Relaxed structures: P4mm BaTiO3(110) on R-3m SrCN2(01-12)

1 cell of BaTiO3(110) on 1 of SrCN2(01-12), with [001] along [2-1-10]; the film is strained by −1.6% and −2.1% in the plane and +1.5% along its normal. The learned potential PET-MAD placed the film on the substrate, for up to three pairs of terminations. DFT then relaxed up to 6 Å on each side of the interface, with the rest of the substrate held and the rest of the film rigid, and the same atoms of each slab alone.

The strained slab of P4mm BaTiO3(110) alone (7 Ba, 21 O and 7 Ti atoms), relaxed in r2SCAN+rVV10:
35
Lattice="3.9522 0 0 0 5.533 0 0 0 33.6" pbc="T T F"
O 3.228 5.195 7.065
Ba 1.244 3.833 8.111
O 1.255 1.202 8.236
Ti 3.219 0.866 8.324
O 3.236 2.573 9.615
O 3.231 5.268 9.74
Ba 1.23 1.059 11.11
O 1.278 3.839 11.082
Ti 3.158 3.779 11.089
O 3.233 2.436 12.498
O 3.24 5.215 12.524
Ti 3.158 1.095 13.925
Ba 1.222 3.821 13.939
O 1.286 1.017 13.952
O 3.236 2.396 15.365
O 3.237 5.157 15.4
Ba 1.222 1.055 16.791
O 1.286 3.784 16.804
Ti 3.158 3.861 16.778
O 3.236 5.163 18.217
O 3.237 2.39 18.253
Ti 3.158 1.095 19.63
Ba 1.222 3.821 19.644
O 1.286 1.017 19.656
O 3.236 2.396 21.07
O 3.237 5.157 21.105
Ba 1.224 1.014 22.472
Ti 3.148 3.743 22.504
O 1.282 3.785 22.511
O 3.229 5.217 23.864
O 3.244 2.527 23.984
Ti 3.205 0.83 25.262
O 1.266 1.164 25.364
Ba 1.243 3.795 25.5
O 3.235 5.171 26.54
